Relaxed surfaces of RuMg9TlRb3F30N6H24 (P1)

Miller indices refer to the conventional cell with roughly a = 9.1 Å, b = 9.1 Å, c = 9.1 Å, alpha = 90.0°, beta = 101.5°, gamma = 113.6°. A slab's termination, or an adsorbate's site, needn't be the most stable one. Unless it was free, the lattice is the bulk crystal's, which may come from another functional.

A (100) slab (60 F, 48 H, 18 Mg, 12 N, 6 Rb, 2 Ru and 2 Tl atoms), relaxed in r2SCAN with the first 59 atoms held:
148
Lattice="9.0977 0 0 -0.0145 9.1182 0 0 0 30.9779" pbc="T T F"
F 0.914 7.298 12.129
H 5.057 4.825 13.235
H 6.094 1.496 13.263
H 1.971 7.858 13.469
H 3.448 8.609 13.489
H 5.885 0.047 14.076
F 9.028 0.026 14.084
H 7.372 0.779 14.079
N 6.364 0.95 14.085
F 3.622 1.891 14.076
Tl 0.861 2.763 14.062
H 4.367 3.542 14.06
N 4.535 4.552 14.069
H 3.632 5.031 14.094
F 1.853 5.462 14.088
Rb 8.154 6.367 14.087
F 5.444 7.368 14.064
N 2.702 8.233 14.079
F 7.267 3.651 14.163
H 3.069 7.49 14.679
H 2.32 8.97 14.678
H 6.099 1.478 14.92
H 5.091 4.809 14.891
F 4.565 0.032 16.123
F 1.819 0.887 16.067
Mg 3.619 1.837 16.116
F 5.447 2.708 16.102
Mg 7.249 3.632 16.144
F 6.283 5.446 16.079
Mg 1.779 5.503 16.127
F 3.598 6.425 16.058
F 0.88 7.305 16.096
Mg 5.429 7.313 16.066
F 7.263 8.168 16.125
Mg 9.068 9.102 16.114
F 8.196 1.825 16.168
F 2.684 3.66 16.158
F 9.046 4.597 16.168
H 5.801 0.607 17.321
H 0.141 2.347 17.537
H 1.61 3.123 17.528
H 7.747 7.113 17.516
H 8.528 5.648 17.551
F 9.056 0.015 18.134
H 7.252 0.421 18.143
N 6.338 0.881 18.148
F 3.614 1.848 18.13
H 6.48 1.893 18.15
N 0.875 2.744 18.13
F 7.194 3.58 18.142
Rb 4.507 4.577 18.135
F 1.807 5.499 18.132
N 8.136 6.394 18.132
F 5.404 7.291 18.055
Rb 2.719 8.217 18.123
H 1.262 2.02 18.74
H 0.489 3.487 18.718
H 7.406 6.022 18.743
H 8.87 6.798 18.717
F 8.158 1.799 7.902
F 5.436 2.734 7.91
F 2.726 3.663 7.941
F 0.01 4.526 7.941
F 6.405 5.474 7.92
F 3.647 6.373 7.936
F 7.231 8.205 7.906
F 4.497 0.004 8.003
F 1.775 0.937 8.004
Mg 7.27 3.609 8.028
F 0.906 7.298 7.97
Mg 3.606 1.86 8.107
Mg 1.836 5.471 8.089
Mg 5.443 7.289 8.101
Mg 9.036 9.108 8.085
H 7.753 6.124 9.052
H 1.243 1.989 9.344
H 0.506 3.461 9.315
H 3.408 8.579 9.318
H 1.942 7.832 9.359
N 0.876 2.739 9.942
N 2.687 8.215 9.95
Rb 6.344 0.921 9.977
F 7.247 3.636 9.96
Rb 4.564 4.561 9.967
F 1.78 5.486 10.044
N 8.155 6.342 9.969
F 5.453 7.307 10.047
F 9.005 9.033 10.04
F 3.64 1.851 10.05
H 9.058 5.875 10.07
H 8.299 7.351 10.051
H 1.619 3.125 10.528
H 2.321 8.961 10.545
H 0.14 2.384 10.556
H 3.074 7.487 10.553
H 7.526 6.024 10.708
F 1.79 0.879 11.992
F 8.225 1.761 11.97
F 2.704 3.654 11.983
F 3.622 6.417 11.985
Mg 5.42 7.372 12.049
F 4.494 0.018 12.082
Mg 3.565 1.814 12.052
F 5.399 2.665 12.053
Ru 7.277 3.644 12.058
F 0.048 4.62 12.05
Mg 1.839 5.495 12.058
F 6.302 5.537 12.059
F 7.247 8.211 12.055
Mg 9.071 9.065 12.057
H 5.817 0.601 18.978
Mg 0.01 0.062 20.146
F 1.801 0.954 20.088
Mg 3.578 1.925 20.135
F 2.669 3.687 20.119
F 6.425 5.438 20.122
Mg 1.762 5.453 20.14
F 0.824 7.297 20.114
F 8.149 1.815 20.192
F 5.416 2.737 20.17
Mg 7.241 3.565 20.156
F 9.061 4.504 20.159
F 3.573 6.328 20.186
Ru 5.433 7.314 20.196
F 4.452 0.077 20.264
F 7.324 8.255 20.261
H 0.692 3.17 21.378
H 4.327 5.08 21.407
H 3.093 8.34 21.433
F 0.095 0.121 22.14
F 3.546 2.031 22.138
F 7.166 3.71 22.125
F 1.74 5.574 22.105
Tl 8.063 6.379 22.139
Rb 6.315 0.923 22.235
H 5.616 4.326 22.211
N 4.597 4.55 22.244
H 2.307 7.058 22.225
H 0.478 1.769 22.277
H 1.974 2.541 22.267
N 0.943 2.698 22.252
H 4.072 3.654 22.263
F 5.424 7.342 22.278
N 2.564 8.081 22.272
H 1.688 8.635 22.311
H 0.641 3.305 23.005
H 4.382 5.145 23.035
H 3.175 8.263 23.059

A (100) slab (60 F, 48 H, 18 Mg, 12 N, 6 Rb, 2 Ru and 2 Tl atoms), relaxed in r2SCAN with the first 58 atoms held:
148
Lattice="9.0977 0 0 -0.0145 9.1182 0 0 0 31.0102" pbc="T T F"
H 0.488 3.46 12.231
H 3.435 8.589 12.242
H 1.269 1.996 12.266
H 1.966 7.812 12.252
F 3.647 1.847 12.847
N 0.877 2.741 12.847
F 7.244 3.638 12.77
Rb 4.558 4.564 12.837
F 1.783 5.481 12.848
F 5.439 7.314 12.845
N 2.7 8.21 12.845
Rb 6.346 0.924 12.85
H 9.076 5.887 12.858
N 8.163 6.347 12.862
H 8.305 7.359 12.865
F 9.019 9.045 12.857
H 1.612 3.146 13.431
H 2.314 8.952 13.432
H 0.147 2.37 13.458
H 3.087 7.486 13.454
H 7.641 6.067 13.692
F 1.79 0.883 14.825
F 8.218 1.758 14.809
F 2.706 3.655 14.815
F 3.623 6.415 14.82
F 4.495 0.018 14.906
Mg 3.569 1.814 14.86
F 5.396 2.67 14.879
Ru 7.274 3.646 14.876
F 0.049 4.615 14.884
Mg 1.835 5.497 14.871
F 6.305 5.54 14.896
Mg 5.422 7.371 14.856
F 7.247 8.21 14.881
Mg 9.07 9.063 14.875
F 0.914 7.298 14.952
H 6.094 1.496 16.086
H 5.057 4.825 16.058
H 1.971 7.858 16.292
H 3.448 8.609 16.312
H 5.885 0.047 16.899
F 9.028 0.026 16.906
H 7.372 0.779 16.902
N 6.364 0.95 16.907
F 3.622 1.891 16.899
Tl 0.861 2.763 16.885
H 4.367 3.542 16.883
N 4.535 4.552 16.892
H 3.632 5.031 16.917
F 1.853 5.462 16.911
Rb 8.154 6.367 16.91
F 5.444 7.368 16.887
N 2.702 8.233 16.902
F 7.267 3.651 16.986
H 3.069 7.49 17.502
H 2.32 8.97 17.501
H 6.099 1.478 17.743
H 5.091 4.809 17.714
H 6.748 1.04 7.885
H 4.276 5.048 7.917
H 8.011 6.956 7.959
N 6.204 0.804 8.705
H 5.307 1.324 8.723
H 5.605 4.353 8.712
N 4.576 4.506 8.719
H 7.725 5.456 8.709
N 8.24 6.355 8.74
H 5.975 8.886 8.736
Rb 0.878 2.723 8.768
H 4.115 3.574 8.753
F 7.214 3.816 8.813
H 0.164 6.145 8.767
Tl 2.632 8.167 8.832
F 3.672 1.927 8.868
F 1.708 5.531 8.864
F 5.481 7.394 8.867
F 0.085 9.11 8.859
H 6.766 1.068 9.523
H 4.313 5.046 9.553
H 7.964 6.873 9.583
F 8.093 1.789 10.718
F 3.656 6.326 10.746
F 5.44 2.75 10.818
Mg 7.236 3.645 10.79
F 2.699 3.655 10.82
F -0.004 4.497 10.837
Mg 1.805 5.441 10.835
Mg 5.462 7.294 10.832
F 7.296 8.157 10.804
F 4.465 9.107 10.85
Mg 9.062 9.111 10.809
F 1.797 0.947 10.855
Mg 3.63 1.87 10.861
F 6.389 5.496 10.859
F 0.978 7.316 10.857
H 7.623 6.07 12.037
F 1.821 0.885 18.882
Mg 3.619 1.84 18.923
F 5.45 2.705 18.921
Mg 1.778 5.503 18.933
F 6.275 5.451 18.915
F 3.605 6.43 18.894
F 0.882 7.303 18.909
Mg 5.43 7.312 18.9
Mg 9.069 9.096 18.924
F 4.563 0.021 18.975
F 8.202 1.824 18.99
Mg 7.251 3.634 18.955
F 2.683 3.66 18.979
F 9.04 4.602 18.992
F 7.259 8.158 18.972
H 5.685 0.561 20.287
H 0.145 2.343 20.394
H 1.611 3.119 20.394
H 7.75 7.106 20.429
H 8.522 5.642 20.459
F 9.054 0.004 20.922
H 7.216 0.395 20.937
F 3.618 1.855 20.917
H 6.473 1.874 20.947
F 7.187 3.574 20.936
F 1.808 5.494 20.915
F 5.399 7.294 20.947
N 6.318 0.869 21.032
N 0.876 2.737 20.993
Rb 4.516 4.596 21.022
N 8.129 6.382 21.043
Rb 2.718 8.217 21.013
H 1.258 2.016 21.613
H 0.491 3.47 21.596
H 7.4 6.013 21.662
H 8.855 6.778 21.65
H 5.909 0.654 21.946
Mg 9.067 0.041 22.874
Mg 3.61 1.908 22.861
Mg 7.258 3.556 22.889
Mg 1.751 5.441 22.855
F 4.505 0.108 23.047
F 1.788 0.945 22.962
F 2.682 3.664 23.034
F 9.063 4.513 22.963
F 6.395 5.395 22.988
F 3.512 6.359 23.032
F 0.847 7.293 22.969
Ru 5.424 7.305 23.003
F 8.172 1.813 23.074
F 5.42 2.758 23.059
F 7.314 8.241 23.065

A (-111) slab (60 F, 48 H, 18 Mg, 12 N, 6 Rb, 2 Ru and 2 Tl atoms), relaxed in r2SCAN with the first 51 atoms held:
148
Lattice="9.9471 0 0 3.2705 11.0031 0 0 0 28.2" pbc="T T F"
H 11.681 5.913 11.932
H 7.325 3.205 11.965
Ru 4.941 4.514 12.249
H 0.801 0.207 12.324
Mg 6.58 10.022 12.294
H 8.684 4.018 12.449
H 9.094 0.444 12.462
H 10.036 9.383 12.59
H 11.174 4.562 12.789
F 4.941 0.029 12.877
N 9.918 0.017 12.89
F 5.824 2.691 12.862
F 10.741 2.802 12.875
N 1.652 5.491 12.859
F 6.659 5.555 12.894
F 2.494 8.315 12.881
F 7.447 8.286 12.934
H 3.084 10.011 12.948
H 2.578 5.389 13.274
H 11.019 6.094 13.445
Mg 6.615 0.952 13.515
Mg 8.287 6.512 13.491
H 0.124 0.405 13.824
Rb 3.273 2.021 14.087
F 8.224 2.037 14.146
F 9.092 4.747 14.074
F 9.955 7.436 14.095
Rb 4.943 7.496 14.1
F 10.694 10.206 14.08
F 5.729 10.256 14.105
F 4.094 4.77 14.185
H 8.092 9.12 14.408
Mg 9.916 3.017 14.726
H 7.167 3.379 14.748
Mg 11.581 8.479 14.681
H 5.663 4.099 14.898
F 0.782 1.236 15.289
F 5.724 1.226 15.323
F 1.606 4.015 15.345
N 6.588 4.004 15.318
F 7.415 6.688 15.344
F 2.442 6.758 15.341
N 8.228 9.497 15.35
H 8.347 10.511 15.302
H 7.015 4.934 15.363
F 3.256 9.483 15.387
H 9.064 9.094 15.777
H 7.402 9.27 15.911
Mg 4.924 10.506 15.934
Mg 3.218 5.027 16.001
H 6.511 3.608 16.257
F 5.544 4.247 7.551
F 7.167 9.498 7.65
Rb 10.083 2.679 7.79
F 9.254 0.25 8.116
H 4.174 4.694 8.321
H 5.689 10.014 8.256
H 4.024 10.56 8.439
Mg 6.848 3.953 8.783
H 2.525 4.741 8.805
Mg 8.53 9.315 8.839
N 4.981 10.481 8.857
F 8.443 4.953 9.03
N 3.464 5.078 8.988
H 3.525 6.123 9.008
H 2.028 0.44 9.063
F 7.492 2.23 9.095
F 9.244 7.597 9.096
F 2.358 2.158 9.243
F 9.859 10.58 9.191
F 4.037 7.66 9.304
H 4.903 9.972 9.736
Mg 8.289 0.445 9.761
H 3.68 4.744 9.931
Mg 9.888 6.007 9.967
F 10.772 4.275 10.182
Rb 4.877 1.518 10.315
Tl 6.296 7.115 10.257
F 5.828 4.239 10.358
F 9.822 1.612 10.489
F 11.549 6.898 10.484
F 7.511 9.713 10.484
F 12.277 9.746 10.509
H 8.134 4.218 10.92
Mg 1.579 2.5 10.993
Mg 3.183 8.053 10.993
H 10.738 9.261 11.092
H 8.822 2.752 11.326
H 9.052 9.397 11.279
F 3.226 3.489 11.573
F 4.981 9.001 11.559
F 2.425 0.732 11.658
F 7.444 0.764 11.666
N 8.244 3.538 11.662
F 4.104 6.343 11.657
F 9.079 6.269 11.684
H 9.819 7.988 11.716
N 9.915 9.001 11.655
Tl 8.154 0.581 16.533
Rb 9.829 5.997 16.539
F 5.78 8.769 16.508
F 3.254 0.484 16.591
F 3.974 3.255 16.587
F 9.145 3.27 16.604
F 4.866 5.997 16.619
F 10.677 8.667 16.554
H 3.463 8.494 17.087
Mg 4.91 1.533 17.209
Mg 6.518 6.98 17.167
H 2.506 2.853 17.413
H 10.752 2.95 17.56
H 1.599 1.498 17.706
F 6.565 2.577 17.654
F 4.086 10.815 17.742
F 9.054 10.791 17.738
F 2.383 5.344 17.788
F 7.41 5.315 17.796
H 3.005 7.062 17.774
F 8.202 8.002 17.812
N 1.664 2.501 17.898
N 3.369 7.996 17.977
H 6.417 10.572 18.269
H 4.308 7.883 18.424
Ru 9.905 9.03 18.419
Mg 8.129 3.54 18.468
H 4.849 4.692 18.647
H 2.71 8.509 18.568
F 4.078 1.725 18.921
H 1.783 2.618 18.899
F 5.806 7.459 18.941
F 9.043 1.867 18.989
F 9.809 4.558 19.062
H 6.45 9.139 19.12
F 11.629 9.93 19.204
N 6.496 10.166 19.207
Mg 9.745 0.193 19.342
H 4.493 3.192 19.311
F 10.659 7.256 19.268
Mg 11.373 5.515 19.42
N 4.802 4.174 19.523
H 7.376 10.523 19.564
H 5.698 10.513 19.805
H 5.775 4.109 19.913
H 4.106 4.616 20.146
F 7.318 3.916 20.169
Rb 7.922 6.438 20.344
F 4.402 10.948 20.559
F 2.587 5.131 20.747

A (01-1) slab (60 F, 48 H, 18 Mg, 12 N, 6 Rb, 2 Ru and 2 Tl atoms), relaxed in r2SCAN with the first 67 atoms held:
148
Lattice="9.081 0 0 -3.5678 11.6525 0 0 0 30.3072" pbc="T T F"
Mg 5.492 3.134 12.433
F 0.869 3.151 12.43
F 3.684 8.947 12.443
H 0.572 7.171 12.472
F 7.275 2.265 12.729
N 0.946 8.068 12.79
Mg -0.005 1.449 13.12
F 4.595 1.409 13.093
F -1.787 7.193 13.096
H -2.933 9.604 13.053
H 0.206 8.624 13.228
F 1.835 0.597 13.348
H -0.349 4.184 13.334
Rb 4.57 6.376 13.414
H 1.68 7.91 13.48
F 1.855 5.513 13.627
H -1.067 5.649 13.713
Mg 0.067 11.358 13.705
F 4.639 11.383 13.734
N -0.885 4.696 14.039
F 1.871 10.517 14.015
H 7.298 4.23 14.195
F -0.844 9.637 14.306
Mg 3.693 9.713 14.301
H 5.82 1.249 14.431
F 5.536 3.837 14.351
F 5.501 8.838 14.605
Tl 2.732 3.014 14.665
H -0.341 4.718 14.904
F -0.051 2.134 15.008
Mg -1.812 7.97 14.966
F 2.814 8.006 14.969
H -3.19 11.186 15.043
H 7.255 1.731 15.146
N 6.354 1.275 15.303
F -0.04 7.134 15.309
H 6.529 0.323 15.633
F 3.574 0.399 15.619
Ru 1.838 6.227 15.611
F 6.357 6.273 15.675
H 1.813 0.018 15.764
F 3.725 5.344 15.941
N -2.663 11.226 15.918
H 5.813 1.793 16.001
F 3.641 10.397 16.22
F 0.827 4.49 16.259
Mg 5.489 4.508 16.276
H -2.501 10.281 16.275
H 3.817 7.948 16.521
Rb 0.937 9.496 16.549
H 0.357 0.111 16.596
F 7.264 3.671 16.663
H 5.281 7.216 16.767
Mg -0.018 2.794 16.931
F 4.592 2.778 16.88
F -1.805 8.704 16.864
F 1.839 2.023 17.23
N 4.557 7.792 17.206
Mg 3.625 1.103 17.538
F 8.231 1.07 17.517
H 4.954 8.685 17.507
F 1.828 6.937 17.605
Rb -0.878 6.108 17.844
F 5.445 0.287 17.85
H 2.473 3.607 17.861
H 4.177 7.313 18.027
Mg 3.679 11.058 18.118
F 4.916 2.606 7.753
H 4.663 3.987 8.619
F 7.272 0.732 8.905
Mg 5.469 1.287 8.861
H 3.867 5.434 8.915
N 4.615 4.829 9.233
F 0.914 11.384 9.217
H 5.566 5.313 9.253
Ru 5.51 11.42 9.307
F 7.033 5.766 9.357
F -1.666 10.694 9.57
F 4.446 9.785 9.742
Rb -0.865 3.459 9.997
F 1.831 3.922 9.986
Mg 0.071 9.823 10.078
H 2.558 0.8 10.163
H 4.367 4.547 10.184
F 1.872 9.021 10.29
H 2.287 2.525 10.377
F 5.459 2.233 10.552
F -0.847 8.229 10.565
Mg 3.641 8.193 10.686
N 2.71 1.621 10.751
H 3.715 1.778 10.856
F 5.453 7.482 10.892
F 2.839 6.482 11.05
F 0.007 0.696 11.113
Mg -1.788 6.542 11.096
F 0.039 5.706 11.501
H 6.139 8.967 11.506
Rb 2.817 11.445 11.553
H 2.334 1.417 11.681
Mg 1.854 4.847 11.692
F 6.378 4.794 11.805
H -3.055 10.636 11.752
F 0.062 10.652 11.844
H 1.327 8.546 11.973
F 3.702 3.957 12.057
N -2.646 9.766 12.087
H -1.632 9.861 12.055
F -0.891 11.114 18.146
F 5.474 5.168 18.212
H 2.325 5.215 18.257
N 2.739 4.326 18.542
H 3.751 4.423 18.498
F 5.457 10.156 18.465
H 6.635 2.924 18.683
F -0.098 3.594 18.759
F 2.79 9.333 18.824
Mg -1.742 9.463 18.758
F 0.034 8.583 19.063
F 3.695 1.754 19.396
F 6.402 7.827 19.428
H 2.409 4.05 19.509
Mg 1.789 7.694 19.491
H 6.653 1.504 19.553
H 5.304 2.459 19.59
N 6.335 2.485 19.554
Mg 5.599 6.184 19.796
F 3.783 6.804 19.83
H 1.342 10.597 19.758
F 3.703 11.608 20.002
H 4.191 0.443 20.071
Rb 0.896 1.165 20.059
F 0.746 6.129 20.113
H 6.832 2.908 20.375
Mg -0.017 4.379 20.545
N 0.825 11.132 20.457
F 7.177 5.48 20.584
H -0.084 10.665 20.626
F -1.71 10.105 20.656
F 1.713 3.69 20.883
Tl 4.362 9.431 20.992
H -0.896 7.132 21.218
F 1.839 8.507 21.263
H 1.392 11.165 21.295
F 8.07 3.056 21.422
H -1.176 8.784 21.404
H 0.379 8.137 21.678
N -0.66 7.952 21.786
H -0.903 7.779 22.754
